Relaxed structures from a DFT study of F on O's site in amorphous In-Ga-Zn oxide (In:Ga:Zn = 2:3:1)

They can include metastable forms and reference structures, such as a clean host or a free molecule. Learned potentials proposed many of the starting structures, and made any amorphous part.

A periodic cell (FGa36In24O101Zn12, charge +1), relaxed in r2SCAN:
174
Lattice="12.9451 0 0 0 12.9451 0 0 0 12.9451" pbc="T T T"
Ga 3.488 9.201 0.037
In 12.933 3.484 0.202
O 0.306 1.314 0.315
In 2.851 5.701 0.27
O 10.298 9.181 0.32
O 11.9 5.316 0.386
O 5.699 0.111 0.469
O 0.718 11.575 0.542
In 7.782 0.237 0.632
O 7.082 3.416 0.581
Ga 12.738 6.921 0.654
O 9.337 1.776 0.939
O 6.449 6.44 0.908
Zn 5.272 3.376 0.963
O 1.75 4.045 1.045
O 0.061 9.246 1.418
O 6.881 9.3 1.417
In 1.9 0.669 1.523
O 1.473 6.913 1.507
O 3.972 2.168 1.684
O 4.194 4.849 1.677
In 8.074 7.582 1.67
In 11.191 1.11 1.768
O 8.885 5.351 1.882
O 3.154 9.42 1.896
Ga 8.068 2.767 2.025
O 11.851 3.057 2.049
Ga 10.969 8.926 2.025
O 8.476 11.752 1.986
O 11.644 7.184 2.166
Ga 12.902 11.149 2.242
In 10.92 5.105 2.337
Ga 2.871 3.539 2.438
In 5.186 0.573 2.498
O 7.137 1.266 2.484
Ga 1.519 8.656 2.521
O 11.154 10.703 2.552
Zn 5.508 5.939 2.717
Ga 7.16 10.616 2.656
O 12.826 0.017 2.776
O 3.168 12.545 2.836
O 9.409 8.477 2.956
Ga 3.76 10.751 3.064
O 5.51 11.381 3.062
O 1.825 2.069 3.221
Zn 0.919 5.915 3.28
O 6.452 4.197 3.441
O 1.132 10.356 3.417
O 8.994 3.372 3.513
O 10.459 0.736 3.744
Zn 0.106 3.034 3.659
Ga 8.181 5.128 3.695
O 7.233 6.76 3.692
In 9.723 11.708 3.723
O 2.294 4.661 3.839
O 12.344 4.866 3.92
O 1.206 7.672 4.058
O 8.158 10.473 4.244
O 4.548 6.57 4.335
O 4.884 1.607 4.432
O 9.793 5.892 4.505
Ga 9.647 7.743 4.605
Ga 12.367 0.131 4.651
In 2.804 0.859 4.761
Ga 5.622 3.315 4.789
O 3.332 10.23 4.832
In 9.238 1.946 5.012
Ga 3.313 5.492 5.116
O 11.241 8.607 5.114
O 12.6 1.876 5.18
Ga 1.55 10.738 5.164
O 11.271 11.714 5.296
O 1.158 12.515 5.322
O 7.999 0.338 5.444
Ga 0.08 8.025 5.437
O 5.92 9.199 5.486
In 6.102 7.13 5.588
O 4.353 4.126 5.849
In 11.31 5.029 5.854
Ga 7.587 9.933 5.877
O 8.423 8.119 5.986
Ga 4.741 10.595 6.037
O 4.098 12.502 6.011
In 5.969 0.685 6.149
O 6.821 2.773 6.122
O 10.093 3.36 6.224
O 0.632 9.621 6.341
O 12.636 6.604 6.464
O 6.462 11.437 6.496
O 2.379 1.945 6.632
O 7.354 5.544 6.631
O 2.459 6.259 6.55
In 11.289 10.125 6.574
Ga 0.553 2.332 6.724
O 0.124 4.091 6.846
O 9.064 10.673 7.05
Ga 8.475 12.512 7.077
O 9.935 0.67 7.354
Ga 8.522 6.771 7.37
Ga 6.783 4.005 7.535
Ga 0.992 5.584 7.519
O 10.206 6.105 7.515
Zn 3.673 3.319 7.553
Zn 3.181 0.341 7.67
O 5.363 7.254 7.655
O 4.874 1.469 7.848
O 4.414 10.183 7.881
In 9.956 2.678 8.146
Zn 3.658 6.534 8.059
O 12.851 1.427 8.19
O 11.069 8.855 8.304
O 2.142 11.804 8.312
O 7.265 0.039 8.431
Zn 5.796 11.483 8.428
O 5.232 4.335 8.537
In 2.419 9.777 8.493
F 11.941 11.395 8.53
O 8.006 3.218 8.745
O 2.419 4.671 8.667
Ga 11.389 6.869 8.69
O 8.008 7.802 8.775
Zn 0.642 12.726 8.808
O 0.21 6.46 9.014
In 8.975 9.615 9.023
Zn 10.495 12.824 9.015
O 11.257 4.005 9.156
In 5.977 8.432 9.205
O 3.027 7.929 9.3
O 6.991 10.314 9.427
O 0.643 9.35 9.542
Ga 4.969 1.36 9.688
O 3.137 1.521 9.735
Ga 11.873 9.812 9.836
O 10.494 1.495 9.968
In 12.417 2.415 9.992
O 9.562 11.513 9.999
Ga 5.267 4.401 10.386
In 7.583 12.287 10.392
Ga 7.765 2.711 10.531
Ga 2.186 4.483 10.478
O 10.693 6.436 10.469
In 1.298 7.601 10.53
O 5.347 12.645 10.473
O 0.471 0.409 10.694
O 5.912 2.648 10.651
O 10.258 9.186 10.684
Ga 10.57 4.62 10.771
O 1.209 3.013 11.106
Ga 2.082 1.318 11.183
O 6.347 5.589 11.242
O 8.877 4.002 11.289
O 6.172 8.471 11.289
O 8.135 1.127 11.425
O 3.77 4.449 11.421
O 12.185 10.846 11.454
O 1.493 5.825 11.566
O 11.402 3.193 11.758
Zn 10.036 1.684 11.943
Ga 10.417 7.754 11.88
O 1.948 9.171 12.003
O 12.447 7.965 12.058
In 10 10.911 12.165
Ga 4.541 12.383 12.194
Ga 5.699 7.013 12.255
O 7.902 11.36 12.255
Ga 12.701 12.649 12.276
O 2.927 0.346 12.489
Zn 6.54 9.941 12.543
O 4.609 10.566 12.505
Ga 0.331 9.773 12.589
O 8.936 7.002 12.672
O 3.98 7.425 12.748
In 7.941 5.172 12.776
O 10.898 12.847 12.783

A periodic cell (FGa36In24O101Zn12, charge +1), relaxed in HSE06:
174
Lattice="12.9451 0 0 0 12.9451 0 0 0 12.9451" pbc="T T T"
Ga 3.478 9.195 0.025
In 12.928 3.473 0.209
O 0.293 1.306 0.343
In 2.834 5.693 0.251
O 10.299 9.195 0.295
O 11.934 5.312 0.397
O 5.695 0.071 0.491
O 0.708 11.57 0.532
In 7.772 0.219 0.634
O 7.104 3.44 0.6
Ga 12.743 6.93 0.645
O 9.338 1.741 0.933
O 6.463 6.421 0.929
Zn 5.302 3.414 1.023
O 1.743 4.049 1.048
O 0.06 9.239 1.392
O 6.88 9.294 1.446
In 1.88 0.661 1.534
O 1.474 6.916 1.488
O 4 2.196 1.714
O 4.18 4.881 1.671
In 8.067 7.577 1.669
In 11.188 1.103 1.767
O 8.907 5.333 1.883
O 3.153 9.419 1.878
Ga 8.092 2.741 2.008
O 11.831 3.047 2.039
Ga 10.949 8.918 2.002
O 8.456 11.749 1.996
O 11.634 7.191 2.139
Ga 12.892 11.137 2.22
In 10.935 5.118 2.31
Ga 2.871 3.547 2.432
In 5.181 0.578 2.5
O 7.123 1.266 2.451
Ga 1.515 8.655 2.496
O 11.155 10.677 2.555
Ga 7.144 10.619 2.672
O 12.803 -0.001 2.77
Zn 5.496 5.94 2.751
O 3.163 12.554 2.819
O 9.401 8.458 2.943
Ga 3.742 10.757 3.046
O 5.493 11.381 3.058
O 1.823 2.069 3.211
Zn 0.937 5.912 3.278
O 1.148 10.365 3.368
O 8.957 3.346 3.52
O 6.429 4.214 3.47
O 10.435 0.725 3.726
Zn 0.084 3.021 3.651
Ga 8.182 5.108 3.676
O 7.255 6.754 3.69
In 9.728 11.697 3.697
O 2.323 4.676 3.839
O 12.339 4.868 3.887
O 1.181 7.684 4.032
O 8.167 10.475 4.242
O 4.89 1.601 4.429
O 4.581 6.561 4.406
O 9.775 5.876 4.517
Ga 12.372 0.111 4.646
Ga 9.608 7.722 4.594
In 2.797 0.862 4.749
Ga 5.611 3.306 4.805
O 3.315 10.23 4.806
In 9.254 1.937 5.009
Ga 3.336 5.468 5.141
O 11.191 8.573 5.122
Ga 1.531 10.719 5.125
O 12.6 1.852 5.171
O 11.247 11.717 5.284
O 1.159 12.496 5.298
Ga 0.041 8.014 5.405
O 7.986 0.373 5.472
O 5.911 9.216 5.467
In 6.165 7.16 5.585
In 11.321 5.025 5.831
O 4.324 4.081 5.861
Ga 7.569 9.955 5.866
O 8.383 8.103 5.987
Ga 4.717 10.614 6.005
O 4.087 12.514 5.966
O 6.792 2.774 6.145
In 5.952 0.691 6.151
O 10.113 3.343 6.216
O 0.544 9.636 6.254
O 12.674 6.576 6.421
In 11.293 10.116 6.535
O 6.448 11.449 6.467
O 2.361 1.917 6.615
O 2.488 6.234 6.588
Ga 0.546 2.33 6.716
O 7.342 5.551 6.677
O 0.117 4.086 6.788
O 9.05 10.672 7.039
Ga 8.47 12.517 7.078
O 9.924 0.669 7.375
Ga 8.553 6.751 7.365
Ga 0.995 5.544 7.529
O 10.243 6.113 7.489
Zn 3.192 0.328 7.635
Zn 3.626 3.34 7.592
Ga 6.773 3.993 7.554
O 5.463 7.357 7.692
O 4.354 10.265 7.827
O 4.873 1.408 7.871
Zn 3.668 6.893 7.909
In 9.969 2.676 8.138
O 12.839 1.465 8.2
O 11.084 8.88 8.286
Zn 5.836 11.406 8.399
O 2.153 11.878 8.425
O 7.268 12.923 8.449
F 11.942 11.418 8.549
O 5.23 4.311 8.552
O 8.023 3.204 8.74
O 2.269 4.504 8.658
Ga 11.387 6.877 8.692
In 2.486 9.896 8.674
O 8.15 7.761 8.82
Zn 0.613 12.769 8.829
O 0.21 6.485 8.986
In 9.021 9.637 8.996
Zn 10.481 12.834 9.036
O 11.252 4 9.157
O 3.029 8.002 9.339
In 6.172 8.31 9.328
O 7.021 10.255 9.425
O 0.653 9.359 9.535
Ga 4.969 1.349 9.709
O 3.163 1.599 9.802
Ga 11.888 9.827 9.822
O 10.51 1.508 9.971
In 12.42 2.436 10.006
O 9.551 11.512 10.007
Ga 5.26 4.389 10.392
In 7.567 12.274 10.405
Ga 7.773 2.704 10.524
Ga 2.171 4.454 10.47
O 10.7 6.433 10.464
In 1.282 7.597 10.509
O 5.351 12.646 10.509
O 5.929 2.648 10.647
O 0.472 0.433 10.719
O 10.281 9.191 10.664
Ga 10.56 4.616 10.762
Ga 2.087 1.332 11.21
O 1.185 3.012 11.156
O 6.329 5.596 11.248
O 8.864 4.018 11.276
O 8.139 1.12 11.416
O 3.756 4.46 11.403
O 6.231 8.439 11.37
O 12.191 10.85 11.442
O 1.508 5.834 11.533
O 11.391 3.206 11.764
Zn 10.039 1.671 11.938
Ga 10.416 7.762 11.864
O 12.447 7.962 12.046
O 1.947 9.178 11.979
In 10.007 10.915 12.14
Ga 4.532 12.379 12.21
Ga 5.685 6.987 12.302
O 7.912 11.36 12.257
Ga 12.7 12.652 12.28
O 2.92 0.347 12.514
O 4.6 10.552 12.481
Ga 0.33 9.77 12.57
Zn 6.537 9.956 12.587
O 8.96 6.991 12.69
In 7.951 5.176 12.774
O 3.973 7.419 12.754
O 10.902 12.833 12.782

A periodic cell (FGa36In24O101Zn12, charge -1), relaxed in r2SCAN:
174
Lattice="12.9451 0 0 0 12.9451 0 0 0 12.9451" pbc="T T T"
Ga 3.489 9.173 0.103
In 12.911 3.464 0.177
In 2.823 5.687 0.227
O 10.251 9.148 0.312
O 5.633 0.05 0.398
O 0.171 1.299 0.362
O 11.897 5.293 0.409
In 7.72 0.205 0.588
O 7.142 3.46 0.559
O 0.757 11.612 0.612
Ga 12.721 6.896 0.677
O 9.347 1.726 0.879
O 6.478 6.444 0.874
O 1.74 4.033 1.034
Zn 5.426 3.569 1.261
O 0.032 9.257 1.437
O 6.874 9.273 1.43
In 1.787 0.583 1.534
O 1.452 6.9 1.523
In 8.132 7.6 1.544
In 11.193 1.102 1.733
O 4.147 4.977 1.711
O 4.117 2.308 1.831
O 8.892 5.42 1.844
Ga 8.133 2.715 1.936
Ga 10.933 8.923 2.022
O 3.141 9.371 1.967
O 8.395 11.752 2.001
O 11.818 3.068 2.052
O 11.618 7.185 2.173
In 10.906 5.1 2.348
Ga 12.869 11.129 2.268
In 5.152 0.551 2.42
O 7.11 1.28 2.416
Ga 2.856 3.547 2.438
Ga 1.483 8.649 2.553
O 11.107 10.699 2.554
Zn 5.462 6.071 2.73
Ga 7.111 10.587 2.675
O 12.777 0.001 2.793
O 3.146 12.542 2.841
O 9.364 8.457 2.936
Ga 3.714 10.741 3.119
O 5.469 11.363 3.075
O 1.803 2.051 3.177
Zn 0.906 5.896 3.294
O 8.951 3.393 3.449
O 6.37 4.207 3.373
O 1.123 10.361 3.434
Ga 8.125 5.136 3.609
O 10.39 0.774 3.696
Zn 0.082 3.026 3.651
O 7.188 6.763 3.686
In 9.657 11.744 3.705
O 2.279 4.65 3.867
O 12.314 4.867 3.937
O 1.135 7.655 4.075
O 8.128 10.446 4.251
O 4.918 1.539 4.434
O 4.517 6.623 4.391
O 9.726 5.856 4.501
Ga 9.535 7.709 4.587
Ga 12.333 0.141 4.655
Ga 5.603 3.267 4.736
In 2.809 0.84 4.752
O 3.275 10.234 4.895
In 9.158 1.98 4.965
Ga 3.325 5.476 5.134
O 11.116 8.565 5.101
O 12.57 1.882 5.172
Ga 1.491 10.743 5.221
O 11.199 11.741 5.251
O 1.12 12.53 5.285
Ga 12.905 8.011 5.417
O 8.034 0.318 5.476
O 5.844 9.226 5.519
In 6.12 7.154 5.61
O 4.364 4.1 5.814
In 11.255 4.997 5.877
Ga 7.516 9.958 5.888
O 6.856 2.767 6.044
O 8.319 8.084 5.985
Ga 4.662 10.627 6.127
O 4.048 12.512 6.059
In 5.96 0.657 6.171
O 10.068 3.286 6.249
O 0.424 9.639 6.233
O 12.59 6.602 6.497
In 11.226 10.14 6.514
O 6.413 11.454 6.5
O 2.386 1.98 6.564
O 2.455 6.247 6.581
Ga 0.56 2.328 6.709
O 7.335 5.541 6.674
O 0.105 4.089 6.761
O 9.012 10.633 7.036
Ga 8.528 12.495 7.111
O 10.064 0.481 7.425
Ga 8.511 6.76 7.4
Ga 6.815 3.949 7.507
Ga 0.99 5.518 7.533
O 10.202 6.117 7.512
Zn 3.666 3.353 7.553
Zn 3.066 0.412 7.72
O 5.362 7.348 7.658
O 4.871 1.486 7.835
Zn 3.518 7.113 7.878
O 4.42 10.268 8.001
O 1.944 11.85 8.106
O 0.006 1.405 8.18
In 10.009 2.463 8.151
O 11.093 8.897 8.248
O 7.284 0.07 8.399
O 5.266 4.286 8.501
Zn 5.822 11.537 8.472
O 2.247 4.444 8.632
Ga 11.447 6.973 8.586
O 8.047 3.115 8.683
Zn 0.31 12.476 8.749
O 8.032 7.797 8.811
O 0.251 6.491 8.983
In 9.021 9.613 9.041
Zn 10.847 12.519 8.997
O 11.268 3.88 9.091
In 2.602 10.169 9.117
In 6.012 8.469 9.242
O 3.089 8.098 9.449
O 7.029 10.323 9.419
O 0.664 9.422 9.613
Ga 5 1.367 9.673
O 3.168 1.486 9.728
Ga 11.951 10.17 9.673
O 10.615 1.276 9.947
In 12.462 2.326 9.99
O 9.517 11.528 9.996
Ga 5.257 4.419 10.34
Ga 2.143 4.434 10.449
O 10.755 6.431 10.381
In 7.614 12.325 10.377
Ga 7.768 2.725 10.489
In 1.265 7.615 10.519
O 5.436 12.676 10.465
O 5.924 2.677 10.63
O 10.371 9.237 10.639
O 0.502 0.352 10.709
Ga 10.589 4.607 10.65
F 3.089 11.449 10.736
Ga 2.106 1.236 11.16
O 1.218 2.954 11.151
O 8.871 4.056 11.173
O 6.335 5.616 11.2
O 3.748 4.509 11.341
O 6.179 8.497 11.319
O 8.156 1.163 11.402
O 1.457 5.806 11.525
O 12.21 10.847 11.554
O 11.38 3.188 11.703
Ga 10.474 7.763 11.784
Zn 10.081 1.585 11.863
O 12.447 7.933 12.089
O 1.942 9.096 12.083
In 10.005 10.88 12.13
Ga 4.412 12.283 12.099
Ga 5.686 7.016 12.242
O 7.909 11.36 12.248
Ga 12.695 12.615 12.281
O 2.939 0.467 12.597
O 8.971 6.999 12.557
Ga 0.323 9.728 12.599
Zn 6.536 9.975 12.577
In 7.964 5.189 12.693
O 4.638 10.532 12.701
O 3.982 7.406 12.773
O 10.876 12.798 12.781

A periodic cell (FGa36In24O101Zn12, charge -1), relaxed in HSE06:
174
Lattice="12.9451 0 0 0 12.9451 0 0 0 12.9451" pbc="T T T"
Ga 3.48 9.168 0.089
In 12.909 3.45 0.185
In 2.816 5.69 0.219
O 10.258 9.172 0.295
O 5.625 0.026 0.409
O 0.176 1.3 0.37
O 11.923 5.281 0.414
In 7.705 0.195 0.594
O 7.156 3.481 0.586
O 0.756 11.622 0.612
Ga 12.729 6.892 0.659
O 9.339 1.701 0.89
O 6.488 6.434 0.892
O 1.735 4.041 1.024
Zn 5.432 3.576 1.279
O 0.033 9.26 1.418
O 6.892 9.272 1.449
In 1.782 0.573 1.53
O 1.452 6.904 1.505
In 8.116 7.585 1.581
In 11.185 1.096 1.735
O 4.143 4.986 1.699
O 4.117 2.317 1.832
Ga 8.136 2.699 1.943
O 8.91 5.399 1.864
O 11.801 3.055 2.044
Ga 10.929 8.915 1.999
O 3.139 9.377 1.95
O 8.392 11.76 2.007
O 11.619 7.186 2.144
In 10.923 5.107 2.326
Ga 12.868 11.124 2.251
In 5.139 0.56 2.413
O 7.086 1.279 2.385
Ga 2.854 3.555 2.424
Ga 1.483 8.652 2.526
O 11.117 10.677 2.558
Ga 7.11 10.6 2.679
Zn 5.457 6.054 2.759
O 3.146 12.549 2.825
O 12.757 12.938 2.787
O 9.377 8.44 2.933
Ga 3.713 10.748 3.098
O 5.464 11.367 3.059
O 1.803 2.051 3.163
Zn 0.915 5.899 3.292
O 6.359 4.218 3.401
O 1.129 10.363 3.408
O 8.916 3.364 3.474
Zn 0.069 3.01 3.641
Ga 8.135 5.121 3.618
O 10.377 0.754 3.689
O 7.206 6.754 3.696
In 9.678 11.722 3.685
O 2.301 4.667 3.855
O 12.311 4.86 3.91
O 1.128 7.668 4.046
O 8.138 10.459 4.247
O 4.912 1.553 4.426
O 4.544 6.613 4.433
O 9.726 5.849 4.521
Ga 9.54 7.699 4.588
Ga 12.346 0.124 4.652
In 2.806 0.852 4.736
Ga 5.59 3.276 4.756
O 3.28 10.24 4.869
In 9.199 1.964 4.974
Ga 3.327 5.476 5.148
O 11.113 8.56 5.112
O 12.572 1.864 5.169
Ga 1.497 10.736 5.189
O 11.2 11.736 5.251
O 1.133 12.52 5.256
Ga 12.907 8.014 5.396
O 8.013 0.366 5.506
O 5.856 9.234 5.524
In 6.144 7.171 5.621
O 4.333 4.087 5.825
In 11.274 4.996 5.864
Ga 7.519 9.978 5.881
O 8.323 8.085 5.984
O 4.049 12.525 6.008
O 6.811 2.781 6.079
Ga 4.66 10.643 6.103
In 5.943 0.672 6.16
O 10.09 3.282 6.247
O 0.423 9.644 6.202
O 12.629 6.575 6.43
In 11.235 10.135 6.506
O 6.414 11.471 6.479
O 2.37 1.966 6.555
O 2.477 6.255 6.598
Ga 0.55 2.324 6.712
O 7.331 5.554 6.707
O 0.107 4.086 6.759
O 9.007 10.646 7.033
Ga 8.506 12.507 7.115
O 10.033 0.504 7.431
Ga 8.54 6.758 7.387
Ga 6.806 3.957 7.529
Ga 0.987 5.531 7.519
O 10.234 6.13 7.498
Zn 3.645 3.351 7.568
Zn 3.076 0.39 7.682
O 5.402 7.383 7.688
O 4.859 1.435 7.848
Zn 3.549 7.157 7.869
O 4.373 10.323 7.95
O 1.936 11.866 8.115
O 12.926 1.421 8.188
In 10.004 2.48 8.152
O 11.095 8.908 8.243
O 7.275 0.032 8.425
O 5.26 4.277 8.521
Zn 5.836 11.489 8.453
O 2.224 4.447 8.635
Ga 11.419 6.978 8.629
O 8.051 3.122 8.694
O 8.114 7.782 8.823
Zn 0.317 12.502 8.767
O 0.233 6.52 8.955
In 9.041 9.634 9.026
Zn 10.812 12.546 9.002
O 11.253 3.879 9.109
In 2.598 10.184 9.099
In 6.122 8.388 9.294
O 3.057 8.126 9.425
O 7.036 10.282 9.412
O 0.662 9.443 9.623
Ga 4.994 1.348 9.685
Ga 11.949 10.178 9.672
O 3.177 1.526 9.762
O 10.604 1.299 9.949
In 12.45 2.333 9.997
O 9.5 11.529 10.01
Ga 2.137 4.436 10.448
Ga 5.252 4.399 10.359
O 10.74 6.426 10.398
In 7.598 12.316 10.392
Ga 7.77 2.72 10.495
In 1.267 7.627 10.489
O 5.435 12.669 10.488
O 5.93 2.666 10.624
O 10.372 9.24 10.63
O 0.498 0.372 10.722
Ga 10.578 4.598 10.666
F 3.087 11.435 10.731
O 1.2 2.966 11.15
Ga 2.103 1.254 11.171
O 8.862 4.058 11.187
O 6.325 5.603 11.219
O 3.739 4.504 11.343
O 6.215 8.462 11.349
O 8.15 1.156 11.404
O 1.477 5.833 11.503
O 12.208 10.852 11.556
O 11.377 3.189 11.714
Ga 10.461 7.777 11.791
Zn 10.075 1.578 11.87
O 12.434 7.927 12.082
O 1.931 9.082 12.084
In 10.006 10.892 12.115
Ga 4.407 12.275 12.105
Ga 5.685 6.997 12.27
O 7.913 11.36 12.253
Ga 12.698 12.616 12.286
O 2.931 0.462 12.598
O 8.988 6.993 12.603
Ga 0.31 9.712 12.579
Zn 6.539 9.967 12.597
In 7.971 5.193 12.707
O 4.637 10.515 12.679
O 3.985 7.402 12.775
O 10.884 12.796 12.784
